Relaxed point defects in V2O5 (Pnma)

Each is one defect in a periodic cell, named by the atoms that it adds and removes. Nearby atoms may have rearranged, and its site needn't be the most stable one. Unless it was free, the lattice is the bulk crystal's, which may come from another functional.

One O vacancy (O59V24), loosely relaxed in r2SCAN+rVV10:
83
Lattice="0 0 9.849 9.8973 0 0 0 10.6659 0" pbc="T T T"
V 3.689 4.459 0.166
V 3.689 7.991 0.17
O 4.244 2.647 0.384
O 0.594 2.669 0.37
O 0.609 6.222 0.385
O 4.224 6.222 0.399
O 0.595 9.775 0.375
O 4.24 9.806 0.365
V 4.107 0.89 0.87
V 0.594 0.889 0.96
O 7.108 2.695 1.048
V 0.655 4.444 1.003
V 0.644 8.001 1.006
O 7.116 9.741 1.021
O 2.408 0.887 1.072
O 7.079 6.221 1.102
O 2.386 4.422 1.39
O 2.38 8.027 1.382
O 9.88 0.887 2.439
O 9.814 4.435 2.422
O 9.811 8.01 2.429
O 4.786 0.894 2.489
O 4.884 4.4 2.45
O 4.885 8.059 2.45
O 7.349 0.876 3.438
O 7.365 4.446 3.454
O 7.361 8.005 3.463
O 2.174 2.618 3.72
O 2.188 6.224 3.706
O 2.175 9.824 3.721
V 5.71 0.895 3.934
V 5.648 4.441 3.857
V 5.644 8.013 3.861
O 5.629 2.65 4.521
O 9.221 2.66 4.475
O 5.572 6.227 4.457
O 9.247 6.222 4.47
O 5.641 9.797 4.538
O 9.226 9.78 4.483
V 8.708 0.887 4.709
V 8.682 4.451 4.677
V 8.684 7.993 4.681
V 1.272 2.665 5.036
V 1.283 6.222 5.019
V 1.276 9.778 5.039
O 0.752 4.434 5.222
O 0.758 8.008 5.229
O 0.703 0.89 5.271
O 4.404 0.893 5.408
O 4.345 4.434 5.373
O 4.329 8.017 5.37
O 7.757 0.888 5.994
V 4.271 2.677 6.009
O 7.828 4.457 6.024
V 4.265 6.227 5.969
O 7.835 7.984 6.032
V 4.277 9.772 6.011
O 2.542 2.622 6.326
O 2.54 6.215 6.312
O 2.547 9.839 6.327
O 0.052 2.659 7.336
O 0.037 6.22 7.326
O 0.062 9.785 7.342
O 4.986 6.226 7.398
O 4.963 2.658 7.455
O 4.97 9.783 7.457
O 7.449 2.654 8.307
O 7.454 9.793 8.288
O 7.452 6.214 8.362
V 9.17 2.682 8.731
O 2.831 4.452 8.669
V 9.181 6.22 8.734
O 2.854 7.993 8.66
V 9.172 9.764 8.732
O 9.184 0.888 9.371
O 5.626 4.449 9.433
O 9.219 4.445 9.357
O 5.631 7.991 9.433
O 9.215 8 9.356
O 5.63 0.885 9.514
V 6.199 2.696 9.582
V 6.184 6.218 9.632
V 6.203 9.737 9.557

One O vacancy (O59V24, charge +1, atomic moments summing to 1 μB), loosely relaxed in r2SCAN+rVV10:
83
Lattice="0 0 9.849 9.8973 0 0 0 10.6659 0" pbc="T T T"
V 3.689 4.453 0.179
V 3.688 7.991 0.181
O 4.254 2.645 0.361
O 0.592 2.675 0.363
O 0.622 6.222 0.379
O 4.226 6.221 0.397
O 0.593 9.771 0.366
O 4.25 9.802 0.359
V 4.097 0.888 0.875
V 0.593 0.89 0.959
O 7.13 2.699 1.014
V 0.662 4.443 0.998
V 0.659 8.003 0.999
O 7.131 9.745 1.012
O 2.398 0.892 1.087
O 7.083 6.222 1.097
O 2.386 4.404 1.407
O 2.385 8.04 1.406
O 9.872 0.889 2.433
O 4.878 4.387 2.448
O 9.807 4.438 2.408
O 9.805 8.007 2.41
O 4.878 8.06 2.448
O 4.787 0.891 2.497
O 7.344 0.887 3.445
O 7.358 4.429 3.442
O 7.357 8.016 3.442
O 2.177 6.22 3.715
O 2.168 2.617 3.752
O 2.169 9.828 3.751
V 5.704 0.892 3.936
V 5.645 4.438 3.851
V 5.644 8.009 3.852
O 5.565 6.223 4.442
O 5.621 2.65 4.524
O 9.219 2.66 4.489
O 9.236 6.222 4.464
O 5.623 9.796 4.527
O 9.22 9.784 4.489
V 8.703 0.889 4.714
V 8.673 4.451 4.67
V 8.675 7.994 4.669
V 1.279 6.222 5.031
V 1.268 2.666 5.068
V 1.27 9.778 5.067
O 0.74 4.438 5.227
O 0.743 8.006 5.226
O 0.695 0.889 5.289
O 4.412 0.89 5.424
O 4.345 4.432 5.371
O 4.342 8.014 5.37
O 7.766 0.888 6.006
V 4.271 2.678 6.017
O 7.82 4.464 6.016
V 4.263 6.223 5.968
O 7.824 7.981 6.016
V 4.272 9.768 6.017
O 2.539 6.221 6.318
O 2.545 2.618 6.351
O 2.546 9.83 6.351
O 0.062 2.67 7.332
O 0.041 6.223 7.315
O 0.064 9.774 7.333
O 4.99 6.223 7.391
O 4.975 2.673 7.456
O 4.977 9.771 7.456
O 7.456 2.662 8.281
O 7.458 9.782 8.278
O 7.459 6.223 8.353
V 9.174 2.683 8.724
O 2.837 4.458 8.682
V 9.19 6.222 8.726
O 2.841 7.987 8.681
V 9.175 9.762 8.724
O 9.227 4.45 9.347
O 9.228 7.995 9.348
O 9.189 0.889 9.354
O 5.628 4.453 9.443
O 5.628 7.992 9.446
O 5.635 0.889 9.519
V 6.208 2.701 9.559
V 6.195 6.222 9.623
V 6.209 9.742 9.555

One O vacancy (O59V24, charge +2), loosely relaxed in HSE06:
83
Lattice="0 0 9.849 9.8973 0 0 0 10.6659 0" pbc="T T T"
V 3.671 4.452 0.171
V 3.672 7.988 0.174
O 4.225 2.601 0.365
O 0.599 2.651 0.408
O 0.61 6.221 0.435
O 4.176 6.22 0.375
O 0.603 9.792 0.404
O 4.225 9.842 0.368
V 4.095 0.887 0.864
V 0.604 0.888 0.959
V 0.671 4.447 1.028
V 0.673 7.997 1.026
O 2.436 0.889 1.109
O 7.031 2.69 1.083
O 7.034 9.754 1.082
O 6.957 6.218 1.176
O 2.391 4.389 1.401
O 2.391 8.05 1.403
O 9.87 0.885 2.395
O 9.827 4.436 2.412
O 9.826 8.011 2.409
O 4.797 0.886 2.473
O 4.907 4.378 2.497
O 4.908 8.059 2.499
O 7.363 4.413 3.534
O 7.363 8.029 3.535
O 7.304 0.886 3.568
O 2.107 2.632 3.748
O 2.102 6.218 3.716
O 2.11 9.819 3.748
V 5.666 0.888 3.945
V 5.653 4.441 3.883
V 5.653 7.999 3.885
O 5.549 6.22 4.444
O 5.582 2.624 4.514
O 9.215 6.222 4.541
O 5.582 9.818 4.515
O 9.211 2.652 4.558
O 9.213 9.792 4.555
V 8.718 0.888 4.811
V 8.678 4.449 4.755
V 8.68 7.995 4.754
V 1.265 6.221 5.041
V 1.262 2.671 5.07
V 1.263 9.775 5.069
O 0.732 4.437 5.247
O 0.735 8.007 5.243
O 0.707 0.889 5.299
O 4.405 0.888 5.416
O 4.369 4.425 5.378
O 4.371 8.016 5.382
V 4.263 2.674 6.012
V 4.265 6.22 5.96
V 4.263 9.768 6.013
O 7.858 0.886 6.118
O 7.858 4.457 6.09
O 7.863 7.99 6.09
O 2.548 2.625 6.328
O 2.548 6.219 6.291
O 2.549 9.823 6.328
O 0.069 2.666 7.415
O 4.968 2.665 7.423
O 0.024 6.218 7.411
O 4.984 6.218 7.36
O 0.069 9.78 7.412
O 4.968 9.78 7.425
O 7.471 2.667 8.376
O 7.472 9.775 8.376
O 7.456 6.221 8.476
O 2.837 4.444 8.695
O 2.838 8.001 8.697
V 9.19 2.684 8.781
V 9.189 6.221 8.8
V 9.192 9.759 8.779
O 9.2 0.888 9.404
O 9.259 4.44 9.397
O 9.262 8.003 9.394
O 5.624 0.888 9.542
O 5.59 4.439 9.491
O 5.591 8.004 9.495
V 6.198 2.698 9.599
V 6.2 9.746 9.599
V 6.152 6.221 9.682

One O vacancy (O59V24, charge +1, atomic moments summing to 1 μB), loosely relaxed in HSE06:
83
Lattice="0 0 9.849 9.8973 0 0 0 10.6659 0" pbc="T T T"
V 3.675 4.441 0.139
V 3.676 8 0.138
O 0.558 2.678 0.403
O 4.241 2.66 0.356
O 0.597 6.221 0.393
O 4.203 6.22 0.353
O 0.561 9.764 0.398
O 4.242 9.781 0.356
V 4.116 0.887 0.887
V 0.637 0.887 0.992
V 0.659 4.445 1.005
V 0.659 7.998 1.003
O 2.35 0.887 1.139
O 7.033 2.713 1.132
O 7.035 9.725 1.131
O 6.986 6.219 1.175
O 2.382 4.429 1.366
O 2.382 8.014 1.364
O 9.876 0.885 2.431
O 9.83 4.456 2.404
O 9.83 7.991 2.401
O 4.772 0.885 2.541
O 4.901 4.403 2.534
O 4.901 8.035 2.536
O 7.302 0.886 3.545
O 7.366 4.425 3.527
O 7.366 8.018 3.53
O 2.124 6.219 3.737
O 2.138 2.648 3.759
O 2.142 9.801 3.76
V 5.661 4.443 3.908
V 5.661 7.998 3.911
V 5.678 0.888 3.969
O 5.604 2.63 4.542
O 9.226 2.657 4.523
O 5.571 6.22 4.484
O 9.223 6.222 4.536
O 5.603 9.812 4.543
O 9.229 9.788 4.522
V 8.691 4.448 4.734
V 8.693 7.996 4.734
V 8.748 0.889 4.758
V 1.271 2.674 5.066
V 1.268 6.221 5.051
V 1.273 9.772 5.066
O 0.738 4.437 5.243
O 0.741 8.007 5.241
O 0.724 0.889 5.279
O 4.399 0.888 5.43
O 4.364 4.428 5.392
O 4.365 8.014 5.396
V 4.256 2.674 6.016
V 4.26 6.22 5.972
V 4.256 9.769 6.017
O 7.891 0.886 6.068
O 7.872 4.445 6.071
O 7.877 8.003 6.073
O 2.539 2.626 6.335
O 2.542 6.219 6.305
O 2.539 9.824 6.337
O 0.037 2.665 7.4
O 4.958 2.658 7.423
O 0.01 6.218 7.379
O 4.981 6.217 7.367
O 0.037 9.782 7.397
O 4.958 9.789 7.424
O 7.45 2.658 8.407
O 7.45 9.786 8.405
O 7.445 6.219 8.45
O 2.852 4.432 8.652
O 2.853 8.01 8.651
V 9.173 2.675 8.781
V 9.174 6.22 8.774
V 9.174 9.768 8.778
O 9.225 0.888 9.389
O 9.233 4.449 9.379
O 9.235 7.993 9.374
O 5.614 4.453 9.478
O 5.615 7.988 9.477
O 5.654 0.887 9.58
V 6.185 2.703 9.656
V 6.161 6.22 9.689
V 6.186 9.738 9.655

Mo in place of one V atom (MoO60V23, charge +1), loosely relaxed in r2SCAN+rVV10:
84
Lattice="0 0 9.849 9.8973 0 0 0 10.6659 0" pbc="T T T"
V 3.715 4.452 0.201
V 3.714 7.992 0.199
V 3.784 0.889 0.309
O 0.68 2.673 0.407
O 4.273 2.663 0.391
O 0.638 6.222 0.434
O 4.262 6.222 0.365
O 0.68 9.772 0.405
O 4.271 9.781 0.388
O 7.134 2.643 1.049
Mo 0.823 0.89 1.058
V 0.704 4.472 1.053
O 7.112 6.225 1.088
V 0.706 7.973 1.051
O 7.129 9.799 1.05
O 2.418 4.436 1.456
O 2.42 8.009 1.456
O 2.504 0.888 1.692
O 4.947 0.888 2.371
O 4.897 4.456 2.418
O 4.9 7.99 2.417
O 9.837 8.017 2.448
O 9.807 0.889 2.452
O 9.837 4.429 2.451
O 7.36 0.888 3.509
O 7.359 4.434 3.47
O 7.36 8.012 3.472
V 5.635 0.889 3.828
O 2.099 2.686 3.777
V 5.635 4.447 3.839
O 2.104 6.224 3.755
V 5.635 7.998 3.84
O 2.099 9.757 3.781
O 5.553 2.663 4.444
O 5.554 9.782 4.445
O 5.57 6.223 4.463
O 9.189 6.223 4.534
O 9.18 2.666 4.566
O 9.179 9.779 4.57
V 8.634 4.449 4.743
V 8.634 7.995 4.747
V 8.635 0.89 4.789
V 1.236 2.675 5.118
V 1.245 6.223 5.097
V 1.235 9.77 5.122
O 0.686 0.89 5.297
O 4.313 0.89 5.326
O 0.687 4.449 5.301
O 0.687 7.996 5.305
O 4.324 4.442 5.352
O 4.322 8.003 5.351
V 4.253 2.665 5.965
V 4.262 6.223 5.973
V 4.253 9.78 5.966
O 7.758 0.892 6.117
O 7.747 4.463 6.067
O 7.746 7.979 6.07
O 2.539 6.221 6.349
O 2.535 2.648 6.366
O 2.536 9.799 6.369
O 0.069 2.697 7.344
O 0.071 9.75 7.342
O 5.004 2.653 7.38
O 0.072 6.219 7.373
O 5.006 6.223 7.39
O 5.006 9.793 7.38
O 7.492 2.655 8.323
O 7.494 9.789 8.324
O 7.492 6.222 8.356
V 9.198 2.681 8.741
O 2.833 4.434 8.724
O 2.828 8.008 8.724
V 9.2 9.763 8.74
V 9.203 6.221 8.771
O 2.617 0.891 9.04
O 9.321 0.889 9.347
O 5.621 0.889 9.426
O 9.275 4.437 9.399
O 5.659 8.005 9.45
O 9.279 8.007 9.395
O 5.661 4.439 9.453
V 6.213 2.673 9.595
V 6.212 6.223 9.622
V 6.213 9.771 9.594

Mo in place of one V atom (MoO60V23, atomic moments summing to 1 μB), loosely relaxed in r2SCAN+rVV10:
84
Lattice="0 0 9.849 9.8973 0 0 0 10.6659 0" pbc="T T T"
V 3.704 4.475 0.18
V 3.703 7.965 0.179
Mo 3.672 0.888 0.265
O 0.623 2.66 0.446
O 4.28 2.686 0.414
O 0.645 6.22 0.422
O 4.264 6.22 0.393
O 0.627 9.779 0.444
O 4.277 9.755 0.41
V 0.542 0.885 1.095
O 7.147 2.692 1.087
V 0.678 4.437 1.053
O 7.105 6.222 1.115
V 0.68 8.001 1.053
O 7.145 9.75 1.086
O 2.416 4.428 1.418
O 2.417 8.013 1.421
O 2.341 0.89 1.488
O 4.853 0.885 2.412
O 4.897 4.454 2.44
O 4.897 7.989 2.441
O 9.711 0.887 2.519
O 9.844 4.45 2.477
O 9.844 7.992 2.475
O 7.318 0.887 3.49
O 7.36 4.435 3.477
O 7.361 8.006 3.476
V 5.606 0.887 3.84
O 2.119 2.663 3.772
O 2.122 6.22 3.77
O 2.119 9.778 3.772
V 5.64 4.445 3.855
V 5.641 7.997 3.856
O 5.556 2.66 4.463
O 5.578 6.221 4.48
O 9.199 6.22 4.546
O 5.557 9.781 4.466
O 9.19 2.667 4.558
O 9.191 9.774 4.558
V 8.644 0.887 4.732
V 8.649 4.445 4.737
V 8.649 7.995 4.736
V 1.243 2.665 5.104
V 1.249 6.22 5.104
V 1.243 9.776 5.104
O 0.692 0.887 5.296
O 4.312 0.887 5.348
O 0.702 4.441 5.3
O 0.702 7.999 5.299
O 4.327 4.441 5.365
O 4.327 8 5.366
V 4.254 2.666 5.98
V 4.263 6.22 5.984
V 4.255 9.775 5.981
O 7.772 0.887 6.067
O 7.765 4.452 6.064
O 7.765 7.989 6.063
O 2.537 2.659 6.36
O 2.542 6.221 6.358
O 2.537 9.783 6.36
O 0.091 2.649 7.391
O 4.999 2.647 7.397
O 0.081 6.22 7.37
O 5.012 6.22 7.396
O 0.091 9.791 7.39
O 4.999 9.795 7.399
O 7.491 2.674 8.35
O 7.499 6.222 8.379
O 7.492 9.762 8.351
O 2.776 0.89 8.704
O 2.836 4.454 8.69
O 2.831 7.983 8.691
V 9.212 2.671 8.789
V 9.223 6.222 8.779
V 9.214 9.773 8.788
O 9.198 0.888 9.418
O 9.259 4.445 9.399
O 5.659 7.994 9.45
O 9.26 7.997 9.398
O 5.678 0.887 9.487
O 5.662 4.446 9.451
V 6.241 2.689 9.623
V 6.221 6.221 9.636
V 6.24 9.752 9.62

Mo in place of one V atom (MoO60V23, charge -1), loosely relaxed in r2SCAN+rVV10:
84
Lattice="0 0 9.849 9.8973 0 0 0 10.6659 0" pbc="T T T"
V 3.701 4.483 0.167
V 3.707 7.98 0.182
Mo 3.688 0.894 0.271
O 4.268 2.691 0.42
O 0.644 6.227 0.417
O 4.251 6.229 0.389
O 4.285 9.765 0.446
O 0.617 2.661 0.454
O 0.613 9.793 0.46
V 0.547 0.894 1.092
O 7.152 2.709 1.104
V 0.674 4.448 1.054
O 7.1 6.22 1.137
V 0.67 8.001 1.057
O 7.169 9.753 1.111
O 2.411 4.441 1.406
O 2.406 8.014 1.411
O 2.328 0.898 1.483
O 4.839 0.909 2.416
O 4.887 7.979 2.448
O 9.714 0.903 2.514
O 4.891 4.464 2.455
O 9.843 4.463 2.478
O 9.836 7.985 2.48
O 7.31 0.899 3.505
O 7.357 4.443 3.496
O 7.354 8.013 3.492
V 5.593 0.899 3.848
O 2.113 2.676 3.762
O 2.119 6.225 3.771
O 2.114 9.782 3.756
V 5.634 4.454 3.873
V 5.631 8.002 3.866
O 5.563 2.67 4.483
O 5.59 6.229 4.505
O 9.191 6.231 4.548
O 5.556 9.789 4.468
O 9.186 9.784 4.542
O 9.184 2.678 4.552
V 8.64 0.898 4.742
V 8.646 8.007 4.748
V 8.646 4.456 4.754
V 1.235 2.674 5.095
V 1.242 6.228 5.104
V 1.236 9.783 5.089
O 0.691 0.895 5.293
O 4.294 0.899 5.345
O 0.698 4.45 5.312
O 0.697 8.009 5.306
O 4.312 4.453 5.374
O 4.312 8.008 5.366
V 4.252 2.675 5.985
V 4.26 6.232 5.993
V 4.25 9.786 5.978
O 7.77 0.889 6.079
O 7.757 4.458 6.081
O 7.76 8.005 6.076
O 2.528 9.791 6.345
O 2.529 2.664 6.351
O 2.535 6.233 6.357
O 4.984 2.645 7.411
O 0.078 2.653 7.387
O 0.065 6.229 7.365
O 5 6.233 7.412
O 0.079 9.802 7.391
O 4.984 9.806 7.403
O 7.483 2.676 8.366
O 7.488 6.227 8.403
O 7.483 9.776 8.37
O 2.802 0.874 8.703
O 2.834 4.452 8.675
O 2.852 8.019 8.684
V 9.207 2.682 8.789
V 9.217 6.233 8.781
V 9.207 9.784 8.792
O 9.195 0.9 9.432
O 9.253 4.452 9.405
O 9.251 8.008 9.406
O 5.682 0.893 9.508
O 5.655 4.451 9.454
O 5.664 8.004 9.465
V 6.24 2.699 9.641
V 6.212 6.226 9.66
V 6.248 9.756 9.655

Mo in place of one V atom (MoO60V23, charge +1), loosely relaxed in HSE06:
84
Lattice="0 0 9.849 9.8973 0 0 0 10.6659 0" pbc="T T T"
V 3.72 4.477 0.172
V 3.722 7.964 0.172
Mo 3.704 0.887 0.282
O 4.279 2.668 0.379
O 0.638 6.22 0.442
O 4.259 6.22 0.371
O 4.281 9.772 0.38
O 0.611 2.646 0.459
O 0.615 9.797 0.455
V 0.695 4.446 1.042
V 0.697 7.997 1.04
V 0.578 0.887 1.064
O 7.103 2.69 1.111
O 7.058 6.219 1.142
O 7.104 9.751 1.11
O 2.423 4.414 1.387
O 2.424 8.027 1.387
O 2.348 0.887 1.479
O 4.869 0.884 2.441
O 9.715 0.884 2.432
O 9.849 4.452 2.425
O 9.85 7.995 2.422
O 4.913 4.448 2.474
O 4.914 7.997 2.476
O 7.357 4.438 3.546
O 7.358 8.006 3.548
O 7.319 0.885 3.556
O 2.05 2.661 3.728
O 2.06 6.218 3.726
O 2.053 9.785 3.728
V 5.607 0.887 3.856
V 5.637 4.445 3.875
V 5.638 7.998 3.877
O 5.536 2.658 4.46
O 5.554 6.221 4.475
O 5.538 9.784 4.465
O 9.174 2.663 4.589
O 9.187 6.221 4.58
O 9.177 9.779 4.588
V 8.638 0.887 4.792
V 8.647 4.447 4.788
V 8.649 7.996 4.788
V 1.227 2.666 5.064
V 1.238 6.221 5.063
V 1.229 9.778 5.064
O 0.684 0.888 5.266
O 4.328 0.888 5.343
O 0.697 4.442 5.269
O 0.7 8.001 5.268
O 4.343 4.44 5.364
O 4.344 8.002 5.369
V 4.251 2.666 5.958
V 4.261 6.22 5.964
V 4.252 9.777 5.961
O 7.814 0.885 6.125
O 7.813 4.454 6.117
O 7.816 7.991 6.118
O 2.532 2.658 6.293
O 2.539 6.218 6.292
O 2.533 9.788 6.294
O 4.978 2.646 7.36
O 0.087 2.651 7.438
O 0.078 6.217 7.423
O 4.994 6.217 7.36
O 0.087 9.795 7.436
O 4.979 9.801 7.363
O 7.501 2.674 8.401
O 7.51 6.22 8.439
O 7.502 9.767 8.4
O 2.835 0.884 8.734
O 2.899 4.457 8.687
O 2.899 7.986 8.687
V 9.217 2.671 8.807
V 9.229 6.22 8.805
V 9.218 9.771 8.805
O 9.231 0.887 9.426
O 9.298 4.44 9.408
O 9.302 8.002 9.404
O 5.678 0.887 9.52
O 5.663 4.443 9.485
O 5.663 7.997 9.484
V 6.246 2.689 9.646
V 6.247 9.752 9.645
V 6.222 6.22 9.665

Mo in place of one V atom (MoO60V23, atomic moments summing to 0.9 μB), loosely relaxed in HSE06:
84
Lattice="0 0 9.849 9.8973 0 0 0 10.6659 0" pbc="T T T"
Mo 3.674 0.886 0.24
V 3.715 4.472 0.152
V 3.716 7.967 0.15
O 0.613 2.696 0.434
O 4.276 2.686 0.373
O 0.632 6.22 0.396
O 4.267 6.22 0.354
O 0.617 9.744 0.427
O 4.277 9.752 0.371
V 0.685 4.438 1.015
V 0.687 8.002 1.012
V 0.487 0.885 1.141
O 7.093 2.693 1.138
O 7.094 9.747 1.136
O 7.057 6.219 1.151
O 2.383 0.885 1.417
O 2.426 4.452 1.362
O 2.428 7.99 1.362
O 4.874 0.882 2.45
O 9.858 4.459 2.415
O 9.859 7.987 2.411
O 4.913 4.46 2.486
O 4.913 7.987 2.49
O 9.679 0.882 2.563
O 7.304 0.885 3.54
O 7.361 4.442 3.535
O 7.362 8.002 3.537
O 2.063 2.666 3.734
O 2.075 6.218 3.737
O 2.067 9.778 3.736
V 5.603 0.887 3.861
V 5.644 4.446 3.881
V 5.645 7.997 3.884
O 5.538 2.662 4.462
O 5.568 6.221 4.49
O 5.541 9.78 4.469
O 9.188 2.673 4.584
O 9.197 6.221 4.567
O 9.19 9.768 4.584
V 8.66 0.887 4.733
V 8.656 4.447 4.771
V 8.658 7.994 4.772
V 1.232 2.666 5.066
V 1.242 6.22 5.067
V 1.234 9.776 5.067
O 0.701 0.888 5.268
O 4.315 0.888 5.344
O 0.704 4.444 5.268
O 0.707 7.998 5.267
O 4.338 4.443 5.362
O 4.34 7.999 5.368
V 4.247 2.666 5.955
V 4.258 6.22 5.964
V 4.248 9.776 5.958
O 7.844 0.885 6.074
O 7.818 4.455 6.098
O 7.821 7.989 6.099
O 2.532 2.665 6.299
O 2.539 6.218 6.301
O 2.533 9.779 6.301
O 4.979 2.648 7.351
O 0.079 2.653 7.437
O 0.061 6.216 7.399
O 4.993 6.216 7.357
O 0.079 9.794 7.432
O 4.98 9.8 7.355
O 7.489 2.683 8.424
O 7.489 6.218 8.432
O 7.49 9.757 8.422
O 2.827 0.886 8.676
O 2.901 4.455 8.658
O 2.901 7.986 8.657
V 9.221 2.664 8.817
V 9.215 6.22 8.788
V 9.223 9.779 8.814
O 9.201 0.887 9.409
O 9.259 4.453 9.396
O 9.262 7.988 9.391
O 5.688 0.887 9.529
O 5.667 4.446 9.486
O 5.668 7.994 9.485
V 6.24 2.683 9.667
V 6.219 6.22 9.672
V 6.241 9.757 9.665

Mo in place of one V atom (MoO60V23, charge -1), loosely relaxed in HSE06:
84
Lattice="0 0 9.849 9.8973 0 0 0 10.6659 0" pbc="T T T"
V 3.713 4.48 0.13
V 3.721 7.983 0.143
Mo 3.699 0.894 0.22
O 4.261 2.692 0.404
O 0.629 6.228 0.413
O 4.253 6.23 0.362
O 4.279 9.766 0.423
O 0.599 2.665 0.456
O 0.599 9.79 0.456
V 0.675 4.447 1.033
V 0.673 8.005 1.031
V 0.554 0.893 1.082
O 7.099 2.708 1.148
O 7.053 6.218 1.174
O 7.118 9.756 1.154
O 2.414 4.447 1.343
O 2.41 8.014 1.345
O 2.339 0.898 1.408
O 9.857 4.469 2.44
O 9.853 7.986 2.438
O 4.858 0.903 2.453
O 9.726 0.898 2.483
O 4.906 4.47 2.5
O 4.903 7.981 2.497
O 7.31 0.895 3.559
O 7.356 4.448 3.553
O 7.353 8.01 3.551
O 2.057 2.677 3.728
O 2.069 6.225 3.739
O 2.061 9.787 3.724
V 5.597 0.897 3.862
V 5.637 4.454 3.896
V 5.635 8.003 3.892
O 5.544 2.67 4.482
O 5.573 6.228 4.511
O 5.54 9.789 4.473
O 9.176 2.677 4.581
O 9.188 6.229 4.576
O 9.181 9.781 4.57
V 8.646 0.895 4.767
V 8.653 4.454 4.784
V 8.655 8.005 4.778
V 1.222 2.674 5.058
V 1.233 6.228 5.069
V 1.224 9.785 5.053
O 0.692 0.896 5.263
O 4.309 0.898 5.341
O 0.7 4.451 5.281
O 0.702 8.009 5.274
O 4.327 4.453 5.374
O 4.328 8.008 5.372
V 4.244 2.674 5.963
V 4.256 6.231 5.975
V 4.243 9.788 5.959
O 7.824 0.887 6.106
O 7.811 4.458 6.112
O 7.817 8.005 6.108
O 2.524 2.667 6.288
O 2.533 6.231 6.298
O 2.524 9.794 6.285
O 4.969 2.647 7.364
O 0.064 2.654 7.432
O 0.052 6.226 7.404
O 4.988 6.229 7.37
O 0.064 9.807 7.431
O 4.97 9.811 7.359
O 7.478 2.675 8.435
O 7.48 9.777 8.438
O 7.49 6.224 8.462
O 2.882 4.455 8.642
O 2.901 8.017 8.649
O 2.837 0.875 8.668
V 9.205 2.679 8.814
V 9.218 6.232 8.801
V 9.207 9.787 8.815
O 9.212 0.899 9.432
O 9.267 4.452 9.402
O 9.267 8.007 9.398
O 5.686 0.892 9.538
O 5.665 4.451 9.484
O 5.676 8.001 9.495
V 6.229 2.695 9.688
V 6.208 6.224 9.697
V 6.238 9.757 9.699

Se in place of one V atom (O60SeV23, charge +1), loosely relaxed in r2SCAN+rVV10:
84
Lattice="0 0 9.849 9.8973 0 0 0 10.6659 0" pbc="T T T"
V 3.728 0.889 0.166
V 3.722 4.446 0.214
V 3.722 7.996 0.212
O 0.671 2.623 0.408
O 4.26 2.663 0.381
O 4.264 6.221 0.388
O 0.668 9.822 0.411
O 4.26 9.78 0.38
O 0.654 6.223 0.502
Se 0.621 0.89 1.021
O 7.096 2.656 1.113
V 0.741 4.452 1.097
O 7.093 6.221 1.132
V 0.74 7.994 1.098
O 7.095 9.787 1.113
O 2.302 0.888 1.382
O 2.441 4.409 1.498
O 2.44 8.035 1.495
O 4.808 0.889 2.427
O 9.688 0.891 2.376
O 4.908 4.454 2.428
O 4.908 7.989 2.427
O 9.865 4.402 2.487
O 9.866 8.042 2.49
O 7.312 0.888 3.51
O 7.363 4.44 3.496
O 7.363 8.004 3.495
V 5.581 0.889 3.839
O 2.105 2.645 3.758
O 2.115 6.223 3.759
O 2.106 9.799 3.758
V 5.636 4.446 3.855
V 5.636 7.998 3.853
O 5.547 2.666 4.462
O 5.574 6.222 4.479
O 5.546 9.777 4.462
O 9.179 2.662 4.567
O 9.193 6.222 4.556
O 9.179 9.782 4.566
V 8.614 0.889 4.764
V 8.642 4.444 4.763
V 8.642 8 4.762
V 1.24 2.66 5.097
V 1.249 6.222 5.098
V 1.241 9.784 5.097
O 0.68 0.889 5.301
O 0.697 4.442 5.293
O 0.697 8.002 5.293
O 4.312 0.889 5.361
O 4.32 4.448 5.36
O 4.319 7.996 5.359
V 4.255 2.672 5.981
V 4.263 6.222 5.987
V 4.254 9.771 5.98
O 7.756 0.889 6.104
O 7.766 4.45 6.096
O 7.767 7.994 6.095
O 2.531 2.669 6.355
O 2.537 6.221 6.357
O 2.531 9.775 6.355
O 0.066 2.678 7.371
O 5.003 2.673 7.397
O 0.096 6.222 7.413
O 5.013 6.222 7.402
O 0.065 9.764 7.371
O 5.004 9.771 7.396
O 7.502 2.619 8.381
O 7.529 6.221 8.408
O 7.501 9.826 8.381
O 2.877 0.89 8.677
V 9.202 2.717 8.769
O 2.805 4.45 8.759
V 9.236 6.222 8.814
O 2.808 7.992 8.756
V 9.2 9.726 8.768
O 9.322 4.435 9.433
O 9.319 8.009 9.434
O 5.639 0.889 9.457
O 9.318 0.889 9.452
O 5.665 4.443 9.463
O 5.665 8.001 9.463
V 6.196 2.668 9.647
V 6.195 9.776 9.647
V 6.214 6.222 9.653
